Relaxed surfaces of CsTlCaSi4O10 (P-1)

Miller indices refer to the conventional cell with roughly a = 7.1 Å, b = 8.6 Å, c = 10.4 Å, alpha = 107.2°, beta = 99.6°, gamma = 108.4°. A slab's termination, or an adsorbate's site, needn't be the most stable one. Unless it was free, the lattice is the bulk crystal's, which may come from another functional.

A (010) slab (4 Ca, 4 Cs, 40 O, 16 Si and 4 Tl atoms), relaxed in PBEsol:
68
Lattice="7.1631 0 0 1.8177 10.2073 0 0 0 32.826" pbc="T T F"
O 4.572 4.197 8.274
Cs 7.382 3.944 8.385
Si 4.209 4.034 9.787
O 3.781 2.497 10.23
O 2.978 5.051 10.325
Tl 4.353 8.307 10.268
O 6.194 10.031 10.476
O 5.549 4.381 10.72
O 6.215 6.966 11.145
Si 4.008 1.218 11.207
Ca 7.672 8.588 11.317
O 7.889 4.937 11.713
Si 6.319 5.44 11.666
Si 2.26 5.54 11.71
O 2.198 7.146 11.92
O 2.595 1.023 12.029
O 5.233 1.591 12.253
O 3.055 4.847 12.977
O 5.744 5.285 13.193
O 7.919 9.482 13.33
Si 1.962 0.89 13.53
Si 6.072 0.885 13.462
O 0.427 1.507 13.461
Si 4.31 5.185 13.993
O 3.793 9.598 14.066
Ca 2.373 7.929 14.198
O 2.757 1.929 14.529
O 4.045 6.516 14.83
O 5.37 1.376 14.871
O 4.473 3.884 14.985
Cs 7.855 4.103 15.085
Tl 5.831 8.481 15.16
Si 4.105 2.32 15.371
O 8.252 7.213 15.879
O 3.938 2.199 16.947
Si 8.084 7.092 17.455
Tl 6.358 0.932 17.666
Cs 4.334 5.309 17.741
O 7.717 5.528 17.841
O 0.981 2.896 17.996
O 6.819 8.036 17.955
O 2.269 7.483 18.297
Ca 2.653 1.483 18.628
Si 7.879 4.227 18.833
O 3.051 10.021 18.76
Si 3.064 8.522 19.296
O 4.599 7.905 19.365
Si 6.118 8.527 19.364
O 6.088 10.138 19.496
O 6.446 4.127 19.633
O 1.971 4.565 19.849
O 6.957 7.821 20.573
O 2.432 8.389 20.797
O 2.828 2.266 20.906
Si 2.766 3.872 21.116
O 4.3 4.475 21.113
Si 5.871 3.972 21.16
Ca 4.517 0.824 21.509
Si 8.181 8.194 21.619
O 5.974 2.446 21.681
O 6.641 5.031 22.106
O 7.813 9.588 22.35
O 2.048 4.361 22.501
Tl 0.673 1.105 22.558
O 1.245 6.915 22.596
Si 7.98 5.378 23.039
Cs 4.807 5.468 24.441
O 7.618 5.215 24.552

A (-211) slab (6 Ca, 6 Cs, 60 O, 24 Si and 6 Tl atoms), relaxed in PBEsol with the first 38 atoms held:
102
Lattice="10.6217 0 0 3.7123 14.9579 0 0 0 26.9207" pbc="T T F"
O 7.276 14.576 11.529
O 2.148 1.852 11.689
O 7.29 5.985 11.733
O 5.875 8.218 11.893
Si 13.275 14.048 12.096
Tl 6.529 2.155 12.232
O 12.359 12.743 12.273
Ca 2.765 10.654 12.372
Si 6.161 6.773 12.624
O 8.978 12.82 12.648
O 4.21 13.764 12.555
O 4.844 5.929 12.88
O 10.409 8.259 12.897
Si 7.82 13.874 12.909
O 9.033 0.38 12.969
Si 1.827 2.533 13.144
O 2.232 4.072 13.208
O 10.823 2.338 13.319
Cs 9.839 5.27 13.394
Cs 7.523 10.164 13.527
O 6.54 13.096 13.601
O 4.509 11.362 13.712
Si 4.914 12.901 13.776
O 4.617 0.097 13.952
Si 9.543 1.56 14.011
O 6.953 7.175 14.024
O 12.519 9.506 14.041
O 8.384 2.615 14.272
Si 11.201 8.661 14.296
O 2.531 1.671 14.365
Ca 3.976 4.78 14.549
O 5.003 2.692 14.648
Tl 10.834 13.279 14.689
Si 4.087 1.387 14.825
O 11.488 7.216 15.027
O 10.072 9.45 15.187
O 4.593 13.583 15.232
O 10.086 0.858 15.392
O 10.904 6.686 7.934
Tl 12.623 8.19 7.943
O 4.708 4.882 8.432
O 8.885 8.315 8.733
O 7.791 1.285 9.037
Ca 5.919 2.718 9.024
Si 5.301 6.192 9.013
O 6.878 6.338 9.141
Si 9.972 7.133 9.137
O 2.462 0.668 9.338
Cs 10.78 2.394 9.391
O 8.631 11.051 9.362
Cs 6.116 12.721 9.373
O 10.864 13.6 9.499
O 4.593 7.518 9.573
O 6.585 9.349 9.641
Si 8.232 9.542 9.642
Si 11.777 14.836 9.666
O 9.264 5.835 9.914
O 7.354 3.895 10.138
Si 7.727 5.431 10.256
O 10.948 7.783 10.325
O 4.542 1.99 10.531
Si 5.277 8.846 10.489
O 13.168 14.655 10.517
Si 3.214 1.028 10.683
O 4.153 9.918 10.722
Ca 10.124 12.053 10.86
Tl 3.292 4.827 11.174
O 8.829 9.171 11.159
O 11.333 10.228 11.324
Si 10.444 8.915 11.405
Si 6.918 6.519 15.516
O 6.029 5.206 15.597
Tl 3.449 10.607 15.747
O 8.534 6.264 15.762
Ca 7.239 3.382 16.061
O 2.588 5.516 16.199
Si 14.148 14.406 16.238
O 4.194 0.78 16.404
Si 12.086 6.588 16.432
O 12.821 13.445 16.389
O 6.414 7.652 16.596
Si 9.636 10.004 16.665
O 10.008 11.54 16.782
O 8.099 9.599 17.006
Si 5.585 0.598 17.254
Si 9.13 5.893 17.279
O 10.777 6.085 17.279
O 2.148 7.917 17.348
O 6.499 1.835 17.422
Cs 11.246 2.714 17.548
Cs 6.583 13.04 17.529
O 8.731 4.383 17.558
O 4.279 14.767 17.583
Si 7.391 8.301 17.784
O 10.485 9.097 17.78
Si 12.062 9.243 17.908
Ca 11.443 12.716 17.897
O 9.572 14.149 17.884
O 8.478 7.119 18.188
O 12.655 10.553 18.488
Tl 4.739 7.245 18.978
O 6.458 8.748 18.987

A (100) slab (4 Ca, 4 Cs, 40 O, 16 Si and 4 Tl atoms), relaxed in PBEsol with the first 28 atoms held:
68
Lattice="8.7891 0 0 -3.0025 9.9237 0 0 0 28.0995" pbc="T T F"
O 2.596 3.39 11.557
Si 2.372 4.889 12.021
O 1.974 8.858 11.971
O 3.755 5.766 12.116
O 5.422 7.742 12.075
Si 5.418 9.389 12.183
Ca 2.659 1.408 12.519
Tl 6.633 3.13 12.621
O -2 9.862 12.83
Cs -0.5 7.097 13.043
O 4.139 9.839 13.133
Si 2.514 9.654 13.309
O 4.74 1.118 13.525
O 1.711 5.006 13.536
O 2.256 2.577 14.575
O 2.283 8.612 14.563
Si 1.48 3.964 14.791
O -0.146 3.779 14.967
Cs 4.494 6.521 15.057
O 5.994 3.756 15.27
Tl 0.363 0.565 15.479
Ca 4.338 2.286 15.58
Si 7.364 4.229 15.917
O -1.429 5.875 16.025
O 0.239 7.852 15.984
O 2.02 4.76 16.128
Si 1.622 8.728 16.078
O 4.4 0.304 16.542
O 5.015 4.946 8.007
Cs -1.862 9.675 8.449
O 2.373 5.809 8.538
O 7.708 1.684 8.565
Si 3.953 5.819 8.719
O -0.253 5.568 8.88
Ca 6.966 4.061 9.13
Tl 3.766 2.529 9.447
Si 1.025 6.223 9.51
O 2.798 9.747 9.516
O 0.984 7.861 9.667
Si 6.933 1.021 9.791
O 4.395 6.907 9.812
Si 1.525 9.231 10.41
O 3.319 0.378 10.502
O 6.08 2.249 10.478
O 8.08 0.201 10.742
O 6.188 5.321 11.041
O 1.35 5.695 11.036
Si 5.024 6.372 11.273
Si -1.031 7.246 16.827
O 2.643 7.923 17.064
O -2.194 8.296 17.058
O 7.705 3.493 17.357
O 0.916 1.445 17.622
O 3.677 3.316 17.598
Si 2.469 4.387 17.69
Si 0.063 2.673 18.309
O -0.402 6.711 18.287
O 3.01 5.757 18.432
O 1.196 3.871 18.583
Si 2.969 7.394 18.589
Tl 3.23 1.165 18.652
Ca 5.817 9.557 18.97
O 4.247 8.05 19.219
Si 0.041 7.799 19.38
O 8.077 2.01 19.534
O 1.621 7.809 19.561
Cs 5.856 3.943 19.651
O -1.021 8.671 20.092

A (10-1) slab (4 Ca, 4 Cs, 40 O, 16 Si and 4 Tl atoms), relaxed in PBEsol with the first 24 atoms held:
68
Lattice="8.7891 0 0 3.2601 10.1091 0 0 0 29.3337" pbc="T T F"
Si 5.516 5.35 12.298
O 8.425 3.088 12.545
Ca 4.338 8.766 12.45
Si 8.025 1.509 12.786
O 4.329 0.876 13.034
O 0.467 0.686 13.371
Tl 9.152 7.366 13.457
Cs 2.502 3.197 13.704
O 6.758 1.58 13.823
O 5.285 5.332 13.929
Si 5.374 0.84 14.302
O 4.4 7.834 14.446
O 8.859 9.492 14.888
Si 4.624 6.378 15.031
O 4.713 1.886 15.405
O 3.241 5.637 15.511
Cs 7.497 4.02 15.63
Tl 4.107 9.961 15.877
O 9.531 6.531 15.962
O 5.67 6.341 16.3
Si 1.974 5.709 16.548
O 1.574 4.129 16.789
Ca 8.921 8.561 16.884
Si 4.482 1.867 17.036
O 6.958 5.508 8.179
Si 6.88 4.293 9.113
Cs 1.079 1.195 9.29
O 5.631 3.324 9.294
O 10.973 8.808 9.57
O 3.175 4.311 9.863
Tl 7.001 7.617 9.906
O 8.132 3.823 10.021
Si 4.333 3.37 10.364
O 3.959 1.783 10.576
Ca 2.592 6.41 10.554
Si 10.371 9.399 10.923
O 8.698 9.601 10.982
O 6.072 9.638 11.24
O 7.615 0.853 11.318
Si 4.142 0.4 11.468
Si 8.442 4.406 11.566
O 9.772 5.25 11.648
O 4.765 6.57 11.556
O 4.97 3.876 11.81
O 7.124 5.357 11.916
O 10.898 8.348 12.07
O 11.15 8.978 17.264
O 2.874 1.861 17.417
O 5.028 3.342 17.524
O 9.016 1.968 17.686
O 5.233 0.647 17.778
Si 1.556 2.811 17.767
Si 5.856 6.818 17.865
O 2.384 6.364 18.016
O 7.186 7.689 18.094
O 4.56 7.725 18.352
Si 2.888 7.928 18.411
Ca 7.407 0.808 18.779
O 6.04 5.435 18.757
Si 5.666 3.847 18.97
O 1.866 3.395 19.313
Tl 6.258 9.71 19.427
O 6.824 2.907 19.47
O 11.075 8.518 19.764
O 4.368 3.893 20.04
Cs 8.92 6.023 20.044
Si 3.119 2.924 20.221
O 3.04 1.709 21.154

A (111) slab (8 Ca, 8 Cs, 80 O, 32 Si and 8 Tl atoms), relaxed in PBEsol with the first 84 atoms held:
136
Lattice="13.1518 0 0 4.5734 12.8035 0 0 0 34.0635" pbc="T T F"
Si 7.057 0.506 12.811
Si 2.748 6.395 12.793
O 12.623 4.694 12.948
Si 14.633 12.441 12.869
O 7.261 1.923 13.632
O 3.051 4.994 13.598
Ca 10.754 7.493 13.627
O 11.48 9.573 13.706
O 2.213 2.49 13.83
O 15.719 7.643 13.755
Ca 16.444 9.722 13.835
O 10.996 12.222 13.864
O 14.575 12.522 14.513
Si 12.566 4.775 14.593
Si 2.417 3.906 14.651
Si 11.299 10.82 14.668
Tl 7.212 6.58 14.792
O 5.1 10.547 14.86
Si 7.43 2.736 15.054
O 9.027 3.102 15.107
O 11.595 3.529 15.06
O 6.499 4.027 15.093
O 14.079 4.435 15.143
O 12.012 6.194 15.096
Cs 4.108 0.619 15.404
Cs 12.928 0.765 15.358
O 7.53 9.753 15.62
O 9.597 7.994 15.667
O 15.11 10.161 15.669
O 10.014 10.659 15.703
O 12.581 11.086 15.656
Si 14.178 11.452 15.709
O 3.357 3.64 15.902
Tl 14.397 7.607 15.97
Si 10.31 3.368 16.094
Si 6.04 10.282 16.112
O 7.033 1.666 16.249
Si 9.043 9.413 16.17
O 10.613 1.966 16.899
Ca 5.165 4.466 16.928
O 6.244 11.698 16.933
O 5.89 6.545 17.007
O 10.129 4.615 17.056
Ca 10.854 6.695 17.136
O 14.348 12.265 17.131
O 5.406 9.194 17.165
O 8.986 9.494 17.814
Si 6.976 1.747 17.894
Si 9.979 0.878 17.952
Si 5.709 7.793 17.969
Tl 1.622 3.553 18.093
O 12.662 7.52 18.161
O 3.437 0.075 18.408
O 6.005 0.501 18.361
O 0.909 0.999 18.394
O 8.489 1.407 18.444
O 6.422 3.166 18.397
Si 6.414 12.511 18.355
Cs 16.243 10.395 18.705
Cs 11.911 10.541 18.659
O 15.092 6.725 18.921
O 4.007 4.966 18.968
O 9.52 7.133 18.97
O 4.424 7.631 19.004
O 6.992 8.058 18.957
Si 8.588 8.424 19.01
O 10.919 0.613 19.203
Tl 8.807 4.58 19.271
Si 4.72 0.34 19.395
Si 13.602 7.254 19.413
Si 3.453 6.385 19.471
O 6.017 11.441 19.55
Ca 12.727 1.438 20.229
O 13.806 8.671 20.234
O 9.597 11.742 20.2
O 13.452 3.517 20.308
O 4.539 1.587 20.357
Ca 5.265 3.667 20.437
O 8.758 9.237 20.432
O 12.968 6.166 20.466
O 3.396 6.467 21.115
Si 5.96 11.523 21.195
Si 13.271 4.765 21.27
Si 8.962 10.654 21.253
Tl 12.546 2.805 6.536
O 11.585 3.763 8.317
O 13.926 2.76 8.943
O 2.711 0.689 9.156
Si 12.584 3.596 9.545
Si 1.509 1.51 9.76
O 0.202 0.556 10.267
O 12.962 4.977 10.297
Ca 4.1 0.16 10.845
O 11.948 2.657 10.767
O 2.112 2.298 11.126
Si 12.426 1.247 11.436
Cs 4.814 4.096 11.358
O 6.068 0.719 11.576
Si 12.939 5.772 11.737
Tl 13.405 9.172 11.75
O 3.949 6.513 11.757
O 11.785 6.892 11.812
O 14.432 6.319 11.979
O 11.046 0.728 12.122
Cs 9.548 3.411 12.092
O 8.568 0.063 12.326
O 15.123 10.967 12.492
O 2.842 0.236 12.602
Si 1.916 1.524 12.575
O 13.434 1.316 12.709
O 15.737 9.844 21.355
Si 14.103 9.636 21.489
O 13.177 10.925 21.461
O 0.896 0.193 21.572
O 7.451 11.097 21.738
O 4.973 10.432 21.942
Cs 6.47 7.749 21.972
O 14.739 4.841 22.084
Tl 2.614 1.988 22.314
O 4.234 4.268 22.251
O 12.07 4.647 22.307
Si 3.08 5.388 22.326
O 9.951 10.441 22.487
Si 3.593 9.913 22.628
Cs 11.205 7.064 22.705
O 13.907 8.862 22.937
Ca 11.919 11 23.218
O 4.071 8.503 23.297
O 3.057 6.183 23.766
O 15.817 10.604 23.796
Si 14.51 9.65 24.304
Si 3.435 7.564 24.519
O 13.308 10.471 24.908
O 15.245 8.4 25.12
O 4.434 7.397 25.747
Tl 3.473 8.356 27.528

A (100) slab (4 Ca, 4 Cs, 40 O, 16 Si and 4 Tl atoms), relaxed in PBEsol with the first 30 atoms held:
68
Lattice="8.7891 0 0 -3.0025 9.9237 0 0 0 30.1525" pbc="T T F"
Si 5.022 6.365 12.292
O 2.596 3.39 12.584
Si 2.372 4.889 13.048
O 1.974 8.858 12.998
O 3.755 5.766 13.142
O 5.422 7.742 13.101
Si 5.418 9.389 13.209
Ca 2.659 1.408 13.546
Tl 6.633 3.13 13.647
O -2 9.862 13.856
Cs -0.5 7.097 14.069
O 4.139 9.839 14.159
Si 2.514 9.654 14.335
O 4.74 1.118 14.551
O 1.711 5.006 14.563
O 2.256 2.577 15.601
O 2.283 8.612 15.59
Si 1.48 3.964 15.817
O -0.146 3.779 15.993
Cs 4.494 6.521 16.083
O 5.994 3.756 16.296
Tl 0.363 0.565 16.505
Ca 4.338 2.286 16.607
Si 7.364 4.229 16.943
O 0.239 7.852 17.01
O -1.429 5.875 17.051
Si 1.622 8.728 17.105
O 2.02 4.76 17.155
O 4.4 0.304 17.569
Si -1.029 7.253 17.86
O 5.224 5.977 8.548
Cs -1.791 8.119 8.983
O 2.467 5.958 9.512
Si 4.115 5.747 9.671
O -0.219 5.799 9.866
Ca 6.694 4.603 10.096
Tl 2.639 2.735 10.17
O 4.4 4.288 10.34
O 7.254 2.39 10.424
Si 1.167 6.289 10.474
O 5.712 0.118 10.715
O 1.091 7.947 10.663
O 4.523 6.906 10.847
Si 7.021 0.963 10.952
Si 1.411 9.293 11.499
O 3.231 0.412 11.608
O 8.181 0.173 11.72
O 1.374 5.703 12.022
O 6.3 5.376 12.316
O -2.306 8.242 17.837
O 2.619 7.915 18.13
O 7.604 3.521 18.433
O 3.766 3.282 18.545
Si 2.582 4.325 18.654
Si -0.025 2.732 19.2
O -0.529 6.712 19.306
O 1.284 3.577 19.438
O 2.903 5.67 19.49
O -0.257 1.304 19.728
Si 2.826 7.329 19.679
O -0.406 9.33 19.812
Tl 4.357 0.959 19.982
Ca -2.701 9.015 20.056
O 4.212 7.819 20.286
Si -0.121 7.871 20.481
O 1.527 7.66 20.641
Cs 5.785 5.498 21.169
O -1.231 7.641 21.605

A (-111) slab (4 Ca, 4 Cs, 40 O, 16 Si and 4 Tl atoms), relaxed in PBEsol with the first 28 atoms held:
68
Lattice="9.1731 0 0 -1.1234 11.4674 0 0 0 29.3279" pbc="T T F"
Ca 1.074 8.487 12.292
O 1.963 10.71 12.435
O 2.836 5.544 12.47
O 0.831 3.861 12.813
O 1.447 1.28 13.161
O 4.903 6.87 13.388
O 5.308 9.542 13.474
O 4.852 2.848 13.659
Cs 7.229 4.875 13.729
Si 1.132 2.702 13.948
Tl 7.765 0.222 13.993
Si 5.478 8.167 14.244
O 0.492 8.395 14.449
O 7.047 7.785 14.551
O 2.471 3.165 14.777
O -0.147 2.555 14.879
Si 4.041 2.783 15.083
Tl 1.754 10.728 15.335
Si -0.786 8.248 15.379
Cs 2.289 6.074 15.599
O 4.666 8.102 15.669
O 4.211 1.407 15.854
O 4.615 4.08 15.94
O 8.072 9.669 16.167
O -0.486 7.088 16.515
O 7.555 0.24 16.893
O 6.683 5.405 16.858
Ca 8.444 2.463 17.036
Tl 5.177 5.92 7.27
O 2.693 5.84 8.087
O 6.212 4.686 8.97
Si 2.585 4.923 9.323
O 3.745 3.884 9.66
Si 5.22 4.486 10.185
Cs 8.446 2.072 10.267
O 1.364 4.782 10.348
O 1.344 0.337 10.668
O 4.836 5.959 10.872
O 5.68 3.392 11.307
O 3.518 1.738 11.607
O 3.247 8.064 11.639
Si 2.31 0.598 11.884
Ca 4.029 10.276 11.906
Si 1.296 5.199 11.99
O 5.999 0.89 12.1
O 0.309 6.417 12.142
Si 3.954 6.684 12.061
Si 4.988 2.139 12.172
O 0.036 4.532 17.186
Si 4.53 8.811 17.156
O 3.52 10.059 17.227
Si 5.564 4.265 17.267
Si 8.223 5.751 17.338
Ca 5.489 0.673 17.422
Si 7.208 10.352 17.444
O 6.271 2.885 17.689
O 6 9.212 17.721
O 3.839 7.557 18.02
O 4.683 4.991 18.456
O -0.999 10.612 18.659
O 8.154 6.168 18.98
Si 4.298 6.463 19.143
Cs 1.073 8.877 19.061
O 5.773 7.066 19.668
Si 6.934 6.027 20.005
O 3.307 6.263 20.358
O 6.826 5.109 21.241
Tl 4.341 5.03 22.058

A (2-21) slab (8 Ca, 8 Cs, 80 O, 32 Si and 8 Tl atoms), relaxed in PBEsol with the first 48 atoms held:
136
Lattice="9.1731 0 0 -2.592 19.8733 0 0 0 28.6187" pbc="T T F"
O 2.922 18.363 12.139
Si 5.658 10.732 12.174
O 2.135 2.395 12.263
Si 5.214 0.094 12.379
O 6.32 6.063 12.442
O -1.098 19.649 12.437
O 7.963 3.928 12.567
O 4.963 11.917 13.002
O 6.607 9.782 13.128
O 2.26 16.07 13.133
Si -1.46 15.751 13.191
O 1.619 13.45 13.307
Si 7.269 5.114 13.396
O -1.761 17.356 13.431
O 6.434 14.92 13.634
O 1.719 5.219 13.756
Cs 3.994 7.538 13.827
Ca 2.778 11.631 13.757
Si 1.448 14.894 13.939
Si -1.237 18.856 13.865
O 4.899 0.324 13.988
O -0.786 6.131 14.052
O -0.121 15.37 14.059
Tl 7.754 1.626 14.331
Tl 3.469 3.276 14.288
O 6.324 4.578 14.631
O -0.422 9.406 14.559
O 0.244 18.644 14.566
Si 7.182 9.881 14.679
Si 0.695 5.919 14.754
Cs 4.637 17.237 14.792
Ca 5.852 13.144 14.862
O -2.262 19.556 14.863
O 2.196 9.855 14.985
O 1.218 7.42 15.188
Si 1.361 19.661 15.223
O 7.012 11.325 15.312
Si 0.918 9.024 15.428
O 6.371 8.706 15.486
O 2.023 14.993 15.491
O 3.667 12.858 15.616
O 3.259 0.974 16.051
Si 6.008 4.807 16.24
O 0.556 5.126 16.182
O 2.311 18.712 16.177
O -0.085 2.507 16.356
Si 2.973 14.044 16.445
O 5.708 6.412 16.48
Tl 0.959 4.387 7.74
O 1.152 2.017 7.775
Cs -0.175 19.347 7.782
O -1.246 11.608 8.66
O 2.752 13.152 8.701
O 5.218 12.034 8.754
O 6.067 9.581 8.895
Si 3.648 11.92 8.924
O 3.952 7.809 9.143
Si 0.467 1.832 9.227
Si 6.575 11.132 9.239
Ca 2.266 15.258 9.205
O 8.207 1.11 9.343
O 3.095 10.463 9.304
O 0.198 14.894 9.428
O -1.219 17.239 9.445
Si 5.302 8.474 9.755
O 0.231 3.313 9.932
O 1.76 5.967 9.96
O 1.615 0.918 10.11
O 6.015 4.559 10.168
Si 2.954 6.938 10.228
Si -0.386 16.183 10.246
O 6.291 7.326 10.263
Tl 0.123 12.648 10.465
Ca 7.207 2.683 10.662
Cs 5.752 18.603 10.666
Si 2.977 9.817 10.847
O 3.545 16.123 10.787
O 1.068 16.857 10.83
Si 5.696 5.869 10.939
O 6.525 11.259 10.905
O 2.352 8.332 10.973
O 4.098 6.265 11.199
O 4.681 9.511 11.199
Tl 5.432 14.422 11.292
O 3.857 0.438 11.514
Si 2.291 0.954 11.598
O -1.187 15.528 11.586
Ca 1.086 4.243 11.722
Cs -0.419 8.104 11.719
Si 2.442 16.868 11.717
O 2.346 10.866 11.79
O 6.462 0.965 11.943
O 4.76 3.937 16.675
O 6.284 13.909 16.828
Ca 0.963 0.659 16.896
Si 6.189 7.907 16.902
Cs -0.123 16.672 16.899
Si -0.242 3.948 17.02
O 0.645 9.247 17.033
O 7.366 4.463 17.105
Tl 3.198 10.353 17.327
O 3.95 15.265 17.42
O 4.532 18.51 17.42
O 6.279 16.443 17.645
O 2.105 13.516 17.713
Si 2.934 18.906 17.68
O 7.563 7.918 17.788
O 5.086 8.653 17.832
Si 5.653 14.958 17.772
Ca 4.015 2.219 17.957
Cs 2.879 6.172 17.953
Tl -0.666 12.127 18.154
Si -0.156 8.593 18.372
O 2.34 17.449 18.356
Si 5.676 17.838 18.39
O 5.208 0.343 18.451
O 0.435 3.983 18.509
O 1.818 1.589 18.687
O -2.303 18.808 18.658
Si 3.329 16.301 18.863
O 0.676 7.536 19.174
O -0.741 9.881 19.191
O 3.015 3.792 19.276
O 5.536 14.312 19.315
Si 1.583 3.07 19.392
Ca 6.364 9.518 19.414
Si 2.056 13.643 19.38
O 4.678 16.966 19.476
Si 4.982 12.855 19.694
O 2.564 15.194 19.723
O 5.879 11.623 19.918
O 3.412 12.742 19.865
O 0.703 13.167 19.959
O 0.898 2.885 20.844
Cs -0.368 5.428 20.837
Tl 1.091 0.515 20.879
